Relaxed structures: P63/mmc Ti2AlN(0001) on Pm-3m ZrRh3(100)

12 cells of Ti2AlN(0001) on 6 of ZrRh3(100), with [11-20] along [012]; the film is strained by +3.6% and −3.2% in the plane and +0.0% along its normal. The learned potential PET-MAD placed the film on the substrate, for up to three pairs of terminations. DFT then relaxed up to 6 Å on each side of the interface, with the rest of the substrate held and the rest of the film rigid, and the same atoms of each slab alone.

The interface (24 Al, 24 N, 54 Rh, 48 Ti and 18 Zr atoms), relaxed in r2SCAN+rVV10:
168
Lattice="3.9219 7.8438 0 -7.8438 7.8438 0 0 0 38.4" pbc="T T F"
Rh -1.961 1.96 7.592
Rh -5.883 5.882 7.592
Rh -1.961 5.882 7.592
Rh 1.961 5.882 7.592
Rh -5.883 9.804 7.592
Rh -1.961 9.804 7.592
Zr 0.001 -0.001 7.666
Zr -3.921 3.921 7.666
Zr 0.001 3.921 7.666
Zr -3.921 7.843 7.666
Zr 0.001 7.843 7.666
Zr -3.921 11.765 7.666
Rh -0.001 1.96 9.509
Rh -1.962 3.921 9.509
Rh 1.96 3.921 9.509
Rh -3.923 5.882 9.509
Rh -0.001 5.882 9.509
Rh -5.884 7.843 9.509
Rh -1.962 7.843 9.509
Rh 1.96 7.843 9.509
Rh -3.923 9.804 9.509
Rh -0.001 9.804 9.509
Rh -1.962 11.765 9.509
Rh -3.923 13.726 9.509
Zr -0.002 0.001 11.494
Rh -1.961 1.961 11.475
Zr -0.002 3.923 11.494
Rh -5.883 5.883 11.475
Rh -1.961 5.883 11.475
Rh 1.961 5.883 11.475
Zr -3.924 7.845 11.494
Zr -0.002 7.845 11.494
Rh -5.883 9.805 11.475
Rh -1.961 9.805 11.475
Zr -3.924 11.767 11.494
Zr -0.002 11.767 11.494
Rh -1.949 3.928 13.433
Rh 1.934 3.893 13.441
Rh -3.888 5.904 13.439
Rh -0.05 5.877 13.427
Rh 1.96 7.845 13.443
Rh -0.003 9.804 13.422
Rh -1.966 11.783 13.426
Rh -3.916 13.74 13.441
Rh 0.018 1.934 13.466
Rh -1.98 7.838 13.455
Rh -5.868 7.864 13.473
Rh -3.947 9.807 13.458
Rh -1.958 1.957 15.346
Zr -3.885 3.921 15.309
Rh 1.879 5.846 15.253
Rh -5.806 5.908 15.309
Zr -0.038 7.852 15.329
Rh -1.982 9.821 15.302
Zr -3.96 11.827 15.337
Zr -0.036 3.889 15.373
Zr -3.931 15.635 15.435
Rh -1.96 5.901 15.537
Zr -3.878 7.88 15.516
Rh -5.853 9.765 15.535
Rh -1.894 3.831 17.443
Rh 1.769 3.818 17.438
Rh -3.93 5.722 17.45
Rh -0.109 1.798 17.451
Rh 0.027 5.878 17.475
Rh -5.888 7.696 17.478
Rh -1.786 8.158 17.505
Rh -3.683 10.224 17.462
Rh 2.742 6.318 17.6
Rh 1.188 8.656 17.606
Rh -0.881 10.706 17.596
Rh -2.731 12.96 17.613
Ti -0.007 4.052 19.416
Ti -3.009 4.033 19.532
Ti -1.662 6.598 19.458
Ti -4.618 6.661 19.543
Ti -6.21 9.344 19.469
Ti -4.871 11.93 19.508
Ti -3.6 14.551 19.524
Ti -1.353 1.444 19.573
Ti 1.283 6.687 19.576
Ti -3.268 9.249 19.56
Ti -0.342 9.241 19.558
Ti -1.962 11.852 19.579
N 0.094 2.331 20.711
N -4.504 4.93 20.75
N -1.555 4.908 20.698
N 1.401 4.933 20.692
N -3.175 7.512 20.709
N -0.265 7.513 20.717
N -6.122 7.579 20.745
N 2.709 7.563 20.745
N -4.802 10.178 20.707
N 1.057 10.157 20.736
N -1.879 10.124 20.762
N -3.501 12.802 20.756
Ti 1.517 3.205 21.847
Ti 0.212 0.599 21.875
Ti -1.428 3.198 21.868
Ti -3.074 5.799 21.879
Ti -0.134 5.779 21.866
Ti 2.814 5.817 21.884
Ti -4.704 8.436 21.874
Ti -1.772 8.386 21.887
Ti 1.17 8.417 21.901
Ti -3.402 11.037 21.894
Ti -0.461 11.025 21.906
Ti -2.09 13.666 21.894
Al -1.278 1.477 24.113
Al -2.912 4.091 24.113
Al 0.029 4.091 24.113
Al -4.547 6.706 24.113
Al -1.605 6.706 24.113
Al 1.336 6.706 24.113
Al -6.181 9.321 24.113
Al -3.239 9.321 24.113
Al -0.298 9.321 24.113
Al -4.873 11.935 24.113
Al -1.932 11.935 24.113
Al -3.566 14.55 24.113
Ti 0.226 0.595 26.319
Ti -1.408 3.209 26.319
Ti 1.534 3.209 26.319
Ti -3.042 5.824 26.319
Ti -0.1 5.824 26.319
Ti 2.841 5.824 26.319
Ti -4.676 8.438 26.319
Ti -1.735 8.438 26.319
Ti 1.207 8.438 26.319
Ti -3.369 11.053 26.319
Ti -0.427 11.053 26.319
Ti -2.061 13.668 26.319
N 0.111 2.334 27.479
N -4.465 4.949 27.479
N -1.523 4.949 27.479
N 1.418 4.949 27.479
N -6.099 7.564 27.479
N -3.157 7.564 27.479
N -0.216 7.564 27.479
N 2.725 7.564 27.479
N -4.792 10.178 27.479
N -1.85 10.178 27.479
N 1.091 10.178 27.479
N -3.484 12.793 27.479
Ti -1.311 1.458 28.645
Ti -2.945 4.073 28.645
Ti -0.004 4.073 28.645
Ti -4.579 6.688 28.645
Ti -1.638 6.688 28.645
Ti 1.304 6.688 28.645
Ti -6.213 9.302 28.645
Ti -3.272 9.302 28.645
Ti -0.33 9.302 28.645
Ti -4.906 11.917 28.645
Ti -1.965 11.917 28.645
Ti -3.599 14.531 28.645
Al 0.186 0.578 30.876
Al -1.448 3.192 30.876
Al 1.493 3.192 30.876
Al -3.082 5.807 30.876
Al -0.141 5.807 30.876
Al 2.8 5.807 30.876
Al -4.716 8.421 30.876
Al -1.775 8.421 30.876
Al 1.166 8.421 30.876
Al -3.409 11.036 30.876
Al -0.468 11.036 30.876
Al -2.102 13.651 30.876

The strained slab of P63/mmc Ti2AlN(0001) alone (24 Al, 24 N and 48 Ti atoms), relaxed in r2SCAN+rVV10:
96
Lattice="3.9219 7.8438 0 -7.8438 7.8438 0 0 0 25.6" pbc="T T F"
Ti -1.389 1.444 7.155
Ti -3.023 4.059 7.155
Ti -0.081 4.059 7.155
Ti -4.657 6.673 7.155
Ti -1.715 6.673 7.155
Ti 1.226 6.673 7.155
Ti -6.291 9.288 7.155
Ti -3.35 9.288 7.155
Ti -0.408 9.288 7.155
Ti -4.984 11.903 7.155
Ti -2.042 11.903 7.155
Ti -3.676 14.517 7.155
N 0.04 2.32 8.279
N -4.536 4.935 8.279
N -1.595 4.935 8.279
N 1.347 4.935 8.279
N -6.17 7.549 8.279
N -3.229 7.549 8.279
N -0.287 7.549 8.279
N 2.654 7.549 8.279
N -4.863 10.164 8.279
N -1.921 10.164 8.279
N 1.02 10.164 8.279
N -3.556 12.779 8.279
Ti 0.154 0.58 9.44
Ti -1.48 3.194 9.44
Ti 1.461 3.194 9.44
Ti -3.114 5.809 9.44
Ti -0.173 5.809 9.44
Ti 2.768 5.809 9.44
Ti -4.748 8.424 9.44
Ti -1.807 8.424 9.44
Ti 1.134 8.424 9.44
Ti -3.441 11.038 9.44
Ti -0.5 11.038 9.44
Ti -2.134 13.653 9.44
Al -1.335 1.475 11.678
Al -2.969 4.089 11.678
Al -0.028 4.089 11.678
Al -4.603 6.704 11.678
Al -1.662 6.704 11.678
Al 1.28 6.704 11.678
Al -6.237 9.319 11.678
Al -3.296 9.319 11.678
Al -0.354 9.319 11.678
Al -4.93 11.933 11.678
Al -1.989 11.933 11.678
Al -3.623 14.548 11.678
Ti 0.17 0.592 13.884
Ti -1.464 3.207 13.884
Ti 1.477 3.207 13.884
Ti -3.098 5.822 13.884
Ti -0.157 5.822 13.884
Ti 2.784 5.822 13.884
Ti -4.733 8.436 13.884
Ti -1.791 8.436 13.884
Ti 1.15 8.436 13.884
Ti -3.425 11.051 13.884
Ti -0.484 11.051 13.884
Ti -2.118 13.666 13.884
N 0.054 2.332 15.044
N -4.521 4.947 15.044
N -1.58 4.947 15.044
N 1.361 4.947 15.044
N -6.156 7.562 15.044
N -3.214 7.562 15.044
N -0.273 7.562 15.044
N 2.669 7.562 15.044
N -4.848 10.176 15.044
N -1.907 10.176 15.044
N 1.035 10.176 15.044
N -3.541 12.791 15.044
Ti -1.368 1.456 16.21
Ti -3.002 4.071 16.21
Ti -0.06 4.071 16.21
Ti -4.636 6.686 16.21
Ti -1.694 6.686 16.21
Ti 1.247 6.686 16.21
Ti -6.27 9.3 16.21
Ti -3.328 9.3 16.21
Ti -0.387 9.3 16.21
Ti -4.963 11.915 16.21
Ti -2.021 11.915 16.21
Ti -3.655 14.529 16.21
Al 0.129 0.575 18.441
Al -1.505 3.19 18.441
Al 1.437 3.19 18.441
Al -3.139 5.805 18.441
Al -0.197 5.805 18.441
Al 2.744 5.805 18.441
Al -4.773 8.419 18.441
Al -1.832 8.419 18.441
Al 1.11 8.419 18.441
Al -3.466 11.034 18.441
Al -0.524 11.034 18.441
Al -2.158 13.648 18.441

The interface (24 Al, 24 N, 54 Rh, 48 Ti and 18 Zr atoms), relaxed in r2SCAN+rVV10:
168
Lattice="3.9219 7.8438 0 -7.8438 7.8438 0 0 0 35.84" pbc="T T F"
Rh -1.961 1.96 6.538
Rh -5.883 5.882 6.538
Rh -1.961 5.882 6.538
Rh 1.961 5.882 6.538
Rh -5.883 9.804 6.538
Rh -1.961 9.804 6.538
Zr 0.001 -0.001 6.612
Zr -3.921 3.921 6.612
Zr 0.001 3.921 6.612
Zr -3.921 7.843 6.612
Zr 0.001 7.843 6.612
Zr -3.921 11.765 6.612
Rh -0.001 1.96 8.455
Rh -1.962 3.921 8.456
Rh 1.96 3.921 8.456
Rh -3.923 5.882 8.455
Rh -0.001 5.882 8.455
Rh -5.884 7.843 8.456
Rh -1.962 7.843 8.456
Rh 1.96 7.843 8.456
Rh -3.923 9.804 8.455
Rh -0.001 9.804 8.455
Rh -1.962 11.765 8.456
Rh -3.923 13.726 8.455
Zr -0.002 0.001 10.44
Rh -1.961 1.961 10.421
Zr -0.002 3.923 10.44
Rh -5.883 5.883 10.421
Rh -1.961 5.883 10.421
Rh 1.961 5.883 10.421
Zr -3.924 7.845 10.44
Zr -0.002 7.845 10.44
Rh -5.883 9.805 10.421
Rh -1.961 9.805 10.421
Zr -3.924 11.767 10.44
Zr -0.002 11.767 10.44
Rh -0.002 1.959 12.383
Rh -1.97 3.92 12.39
Rh 1.96 3.923 12.392
Rh -3.927 5.894 12.379
Rh -0.004 5.876 12.387
Rh -1.963 7.843 12.383
Rh 1.963 7.837 12.38
Rh -5.887 7.853 12.379
Rh -3.922 9.812 12.386
Rh 0.002 9.796 12.374
Rh -1.956 11.767 12.389
Rh -3.92 13.729 12.382
Zr -0.001 0.002 14.309
Zr -0.024 3.904 14.325
Zr 0.002 7.836 14.304
Zr -3.93 7.859 14.309
Rh -1.946 9.808 14.349
Zr -3.9 11.78 14.324
Zr -0.003 11.765 14.287
Rh -5.882 5.906 14.358
Rh -1.979 5.883 14.351
Rh 1.966 5.889 14.354
Rh -5.888 9.799 14.358
Rh 1.951 9.782 14.355
Rh -2.051 3.915 16.319
Rh -0.022 5.863 16.288
Rh -3.95 5.956 16.323
Rh -1.96 7.845 16.3
Rh 1.965 7.769 16.347
Rh 0.021 9.732 16.326
Rh -3.896 9.823 16.306
Rh -5.881 11.758 16.263
Rh -1.881 11.766 16.32
Rh -0.055 1.941 16.355
Rh -5.896 7.933 16.359
Rh -3.877 13.746 16.352
Al -0.183 3.943 17.821
Al -3.729 11.759 17.841
Al -3.936 3.948 17.924
Al 2.008 5.644 17.942
Al -5.816 5.93 17.937
Al -2.088 5.883 17.902
Al 0.042 7.68 17.946
Al -3.95 7.974 17.936
Al -1.816 9.797 17.932
Al 3.9 7.841 17.991
Al 1.863 9.784 17.965
Al -5.931 10.034 17.965
Ti -2.431 3.915 20.22
Ti -4.113 6.431 20.244
Ti 0.088 9.217 20.228
Ti -1.595 11.743 20.202
Ti -0.812 1.309 20.334
Ti -1.139 6.531 20.327
Ti -2.879 9.096 20.32
Ti -3.202 14.309 20.315
Ti 0.525 3.879 20.383
Ti 1.743 6.607 20.366
Ti -5.748 8.988 20.379
Ti -4.53 11.714 20.373
N -2.597 5.628 21.449
N -1.317 8.274 21.427
N -0.005 10.897 21.412
N -0.956 3.037 21.471
N -5.565 5.604 21.456
N 0.343 5.65 21.466
N -7.188 8.206 21.521
N -4.249 8.183 21.514
N 1.628 8.319 21.456
N -5.879 10.796 21.528
N -2.971 10.844 21.452
N -4.603 13.465 21.488
Ti -4.037 4.744 22.588
Ti -1.092 4.766 22.633
Ti -5.672 7.322 22.647
Ti -2.722 7.359 22.625
Ti 0.207 7.402 22.636
Ti -1.424 9.993 22.597
Ti 1.514 10.009 22.607
Ti -3.065 12.578 22.631
Ti 0.533 2.123 22.667
Ti 1.835 4.759 22.671
Ti 3.139 7.365 22.655
Ti -4.363 9.963 22.662
Al -0.936 1.237 24.858
Al -2.57 3.851 24.858
Al 0.371 3.851 24.858
Al -4.205 6.466 24.858
Al -1.263 6.466 24.858
Al 1.678 6.466 24.858
Al -5.839 9.081 24.858
Al -2.897 9.081 24.858
Al 0.044 9.081 24.858
Al -4.531 11.695 24.858
Al -1.59 11.695 24.858
Al -3.224 14.31 24.858
Ti 0.503 2.119 27.081
Ti -4.072 4.733 27.081
Ti -1.131 4.733 27.081
Ti 1.811 4.733 27.081
Ti -5.706 7.348 27.081
Ti -2.765 7.348 27.081
Ti 0.176 7.348 27.081
Ti 3.118 7.348 27.081
Ti -4.399 9.963 27.081
Ti -1.458 9.963 27.081
Ti 1.484 9.963 27.081
Ti -3.092 12.577 27.081
N -1.014 2.995 28.234
N -5.589 5.61 28.234
N -2.648 5.61 28.234
N 0.294 5.61 28.234
N -7.223 8.225 28.234
N -4.282 8.225 28.234
N -1.34 8.225 28.234
N 1.601 8.225 28.234
N -5.916 10.839 28.234
N -2.974 10.839 28.234
N -0.033 10.839 28.234
N -4.609 13.454 28.234
Ti -0.904 1.248 29.382
Ti -2.539 3.862 29.382
Ti 0.403 3.862 29.382
Ti -4.173 6.477 29.382
Ti -1.231 6.477 29.382
Ti 1.71 6.477 29.382
Ti -5.807 9.091 29.382
Ti -2.865 9.091 29.382
Ti 0.076 9.091 29.382
Ti -4.5 11.706 29.382
Ti -1.558 11.706 29.382
Ti -3.192 14.321 29.382

The strained slab of P63/mmc Ti2AlN(0001) alone (24 Al, 24 N and 48 Ti atoms), relaxed in r2SCAN+rVV10:
96
Lattice="3.9219 7.8438 0 -7.8438 7.8438 0 0 0 25.6" pbc="T T F"
Al 0.605 2.172 7.147
Al -3.971 4.787 7.147
Al -1.029 4.787 7.147
Al 1.912 4.787 7.147
Al -5.605 7.401 7.147
Al -2.663 7.402 7.148
Al 0.278 7.401 7.147
Al 3.219 7.402 7.147
Al -4.297 10.016 7.147
Al -1.356 10.016 7.147
Al 1.586 10.015 7.147
Al -2.99 12.63 7.147
Ti -0.847 1.282 9.361
Ti -2.481 3.897 9.36
Ti 0.46 3.896 9.36
Ti -4.115 6.511 9.361
Ti -1.174 6.511 9.36
Ti 1.768 6.511 9.361
Ti -5.749 9.126 9.36
Ti -2.808 9.126 9.361
Ti 0.134 9.126 9.36
Ti -4.442 11.74 9.36
Ti -1.501 11.74 9.36
Ti -3.135 14.355 9.36
N -0.965 3.02 10.544
N -5.541 5.635 10.544
N -2.599 5.635 10.544
N 0.342 5.635 10.544
N -7.175 8.249 10.544
N -4.233 8.249 10.544
N -1.292 8.249 10.544
N 1.649 8.249 10.544
N -5.868 10.864 10.544
N -2.926 10.864 10.544
N 0.015 10.864 10.544
N -4.56 13.479 10.544
Ti 0.554 2.144 11.707
Ti -4.022 4.758 11.707
Ti -1.081 4.758 11.707
Ti 1.861 4.758 11.707
Ti -5.656 7.373 11.707
Ti -2.715 7.373 11.707
Ti 0.227 7.373 11.707
Ti 3.168 7.373 11.707
Ti -4.349 9.988 11.707
Ti -1.407 9.988 11.707
Ti 1.534 9.988 11.707
Ti -3.041 12.602 11.707
Al -0.908 1.253 13.92
Al -2.542 3.868 13.92
Al 0.399 3.868 13.92
Al -4.176 6.482 13.92
Al -1.235 6.482 13.92
Al 1.707 6.482 13.92
Al -5.81 9.097 13.92
Al -2.869 9.097 13.92
Al 0.073 9.097 13.92
Al -4.503 11.711 13.92
Al -1.562 11.711 13.92
Al -3.196 14.326 13.92
Ti 0.532 2.135 16.142
Ti -4.044 4.75 16.142
Ti -1.102 4.75 16.142
Ti 1.839 4.75 16.142
Ti -5.678 7.364 16.142
Ti -2.737 7.364 16.142
Ti 0.205 7.364 16.142
Ti 3.146 7.364 16.142
Ti -4.371 9.979 16.142
Ti -1.429 9.979 16.142
Ti 1.512 9.979 16.142
Ti -3.063 12.593 16.142
N -0.985 3.011 17.295
N -5.561 5.626 17.295
N -2.619 5.626 17.295
N 0.322 5.626 17.295
N -7.195 8.241 17.295
N -4.253 8.241 17.295
N -1.312 8.241 17.295
N 1.63 8.241 17.295
N -5.888 10.855 17.295
N -2.946 10.855 17.295
N -0.005 10.855 17.295
N -4.58 13.47 17.295
Ti -0.876 1.264 18.444
Ti -2.51 3.878 18.444
Ti 0.431 3.878 18.444
Ti -4.144 6.493 18.444
Ti -1.203 6.493 18.444
Ti 1.739 6.493 18.444
Ti -5.778 9.108 18.444
Ti -2.837 9.108 18.444
Ti 0.104 9.108 18.444
Ti -4.471 11.722 18.444
Ti -1.53 11.722 18.444
Ti -3.164 14.337 18.444

The interface (24 Al, 24 N, 54 Rh, 48 Ti and 18 Zr atoms), relaxed in r2SCAN+rVV10:
168
Lattice="3.9219 7.8438 0 -7.8438 7.8438 0 0 0 38.4" pbc="T T F"
Rh 0.002 1.96 7.517
Rh -1.959 3.916 7.517
Rh -3.92 5.882 7.517
Rh 0.002 5.882 7.517
Rh -5.881 7.838 7.517
Rh -1.959 7.838 7.517
Rh 1.963 7.838 7.517
Rh -3.92 9.804 7.517
Rh 0.002 9.804 7.517
Rh -5.881 11.76 7.517
Rh -1.959 11.76 7.517
Rh -3.92 13.726 7.517
Rh -1.961 1.96 9.338
Rh -5.883 5.882 9.338
Rh -1.961 5.881 9.338
Rh 1.961 5.882 9.338
Rh -5.882 9.803 9.338
Rh -1.961 9.803 9.338
Zr 0.001 0.001 9.364
Zr -3.921 3.923 9.364
Zr 0.001 3.923 9.364
Zr -3.921 7.845 9.364
Zr 0.001 7.845 9.364
Zr -3.921 11.767 9.364
Rh 0.001 1.96 11.308
Rh -1.961 3.919 11.309
Rh -3.921 5.881 11.308
Rh 0.001 5.881 11.308
Rh -5.883 7.841 11.309
Rh -1.961 7.841 11.309
Rh 1.961 7.841 11.309
Rh -3.921 9.803 11.308
Rh 0.001 9.803 11.308
Rh -5.883 11.763 11.309
Rh -1.961 11.763 11.309
Rh -3.921 13.725 11.308
Zr -3.916 7.842 13.245
Rh -1.965 13.72 13.24
Zr 0.003 3.911 13.266
Rh -1.957 5.872 13.251
Rh 1.961 5.884 13.252
Zr 0.002 7.838 13.266
Zr 3.912 7.851 13.26
Rh -5.885 9.814 13.258
Rh -1.962 9.794 13.256
Rh 1.96 9.79 13.267
Zr -0.002 11.75 13.254
Zr -3.926 11.761 13.262
Rh -1.978 3.894 15.237
Rh 1.95 3.934 15.249
Rh -3.941 5.864 15.182
Rh -5.875 7.85 15.211
Rh -2.005 7.825 15.234
Rh -3.934 9.815 15.236
Rh -1.931 11.741 15.23
Rh -3.881 13.718 15.223
Rh 0.011 1.969 15.27
Rh -0.022 5.884 15.254
Rh 1.987 7.846 15.251
Rh -0.005 9.758 15.261
Zr -0.101 3.978 17.047
Zr -7.681 7.827 17.046
Zr -0.069 7.786 17.03
Zr -4.026 7.864 17.033
Zr 0.019 11.672 17.027
Zr -3.848 11.779 17.009
Rh 2.008 5.904 17.189
Rh -2.099 5.879 17.31
Rh -5.802 5.815 17.353
Rh -2.009 9.745 17.37
Rh 2.027 9.688 17.418
Rh -5.895 9.931 17.412
Ti -4.096 5.759 19.537
Ti -2.44 3.132 19.595
Ti -1.141 5.743 19.576
Ti 1.763 5.713 19.562
Ti -5.757 8.295 19.568
Ti -2.719 8.332 19.604
Ti -4.472 10.871 19.631
Ti -1.529 10.992 19.579
Ti -3.156 13.593 19.562
Ti 0.496 3.019 19.652
Ti 3.014 8.347 19.667
Ti 0.148 8.424 19.716
N 1.89 3.969 20.746
N -5.634 6.582 20.75
N -4.302 9.171 20.745
N -3.028 11.835 20.748
N 0.578 1.328 20.783
N -3.992 4.023 20.762
N -1.035 3.994 20.779
N -2.659 6.597 20.759
N 0.273 6.62 20.78
N 3.171 6.59 20.779
N 1.569 9.249 20.831
N -1.38 9.252 20.798
Ti -2.562 4.871 21.899
Ti 0.385 4.864 21.919
Ti -7.146 7.462 21.929
Ti -4.199 7.469 21.916
Ti -1.255 7.48 21.943
Ti -5.828 10.064 21.928
Ti -2.894 10.087 21.922
Ti 0.044 10.127 21.944
Ti -4.537 12.692 21.911
Ti -1.594 12.708 21.889
Ti -0.933 2.26 21.953
Ti 1.68 7.468 21.955
Al -2.41 3.146 24.16
Al 0.532 3.146 24.16
Al -4.044 5.76 24.16
Al -1.102 5.76 24.16
Al 1.839 5.76 24.16
Al -5.678 8.375 24.16
Al -2.736 8.375 24.16
Al 0.205 8.375 24.16
Al 3.146 8.375 24.16
Al -4.371 10.989 24.16
Al -1.429 10.989 24.16
Al -3.063 13.604 24.16
Ti -0.905 2.264 26.366
Ti -2.539 4.878 26.366
Ti 0.402 4.878 26.366
Ti -7.115 7.493 26.366
Ti -4.173 7.493 26.366
Ti -1.232 7.493 26.366
Ti 1.71 7.493 26.366
Ti -5.807 10.107 26.366
Ti -2.866 10.107 26.366
Ti 0.076 10.107 26.366
Ti -4.5 12.722 26.366
Ti -1.559 12.722 26.366
N 0.614 1.389 27.527
N -3.962 4.003 27.527
N -1.021 4.003 27.527
N 1.921 4.003 27.527
N -5.596 6.618 27.527
N -2.655 6.618 27.527
N 0.287 6.618 27.527
N 3.228 6.618 27.527
N -4.289 9.233 27.527
N -1.347 9.233 27.527
N 1.594 9.233 27.527
N -2.981 11.847 27.527
Ti -2.442 3.127 28.692
Ti 0.499 3.127 28.692
Ti -4.076 5.742 28.692
Ti -1.135 5.742 28.692
Ti 1.806 5.742 28.692
Ti -5.71 8.357 28.692
Ti -2.769 8.357 28.692
Ti 0.172 8.357 28.692
Ti 3.114 8.357 28.692
Ti -4.403 10.971 28.692
Ti -1.462 10.971 28.692
Ti -3.096 13.586 28.692
Al -0.945 2.247 30.923
Al -2.579 4.861 30.923
Al 0.362 4.861 30.923
Al -7.155 7.476 30.923
Al -4.214 7.476 30.923
Al -1.272 7.476 30.923
Al 1.669 7.476 30.923
Al -5.848 10.09 30.923
Al -2.906 10.09 30.923
Al 0.035 10.09 30.923
Al -4.54 12.705 30.923
Al -1.599 12.705 30.923
